Relaxed crystal structures

Sr2CaWO6 (P21/c), relaxed in PBE:
{"group": "P2_1/c", "cell": {"a": 5.795, "b": 5.932, "c": 10.1, "beta": 125.18}, "sites": [["Sr", "4e", 0.238, 0.0442, 0.7481], ["Ca", "2a", 0, 0, 0], ["W", "2d", 0.5, 0, 0.5], ["O", "4e", 0.1903, 0.1867, 0.4594], ["O", "4e", 0.2678, 0.7326, 0.4501], ["O", "4e", 0.3588, 0.0297, 0.2737]]}

SrWO4 (I41/amd), relaxed in PBE:
{"group": "I4_1/amd", "origin": 2, "cell": {"a": 7.77, "c": 6.927}, "sites": [["Sr", "4a", 0, 0.75, 0.125], ["W", "4b", 0, 0.25, 0.375], ["O", "16h", 0, 0.0681, 0.2159]]}

SrWO4 (I-42m), relaxed in PBE:
{"group": "I-42m", "cell": {"a": 5.46, "c": 6.809}, "sites": [["Sr", "2a", 0, 0, 0], ["W", "2b", 0, 0, 0.5], ["O", "8i", 0.188, 0.188, 0.3454]]}

SrWO4 (Cmcm), relaxed in PBE:
{"group": "Cmcm", "cell": {"a": 7.765, "b": 6.945, "c": 7.754}, "sites": [["Sr", "4c", 0, 0.1247, 0.25], ["W", "4c", 0, 0.6365, 0.25], ["O", "8f", 0, 0.2072, 0.5661], ["O", "8g", 0.1849, 0.4823, 0.25]]}

Ca3WO6 (P21/c), relaxed in PBE:
{"group": "P2_1/n", "cell": {"a": 5.571, "b": 5.854, "c": 8.073, "beta": 89.8}, "sites": [["Ca", "4e", 0.4841, 0.0565, 0.7422], ["Ca", "2a", 0, 0, 0], ["W", "2d", 0, 0, 0.5], ["O", "4e", 0.7162, 0.1758, 0.4501], ["O", "4e", 0.8326, 0.7255, 0.4269], ["O", "4e", 0.1158, 0.0559, 0.2759]]}
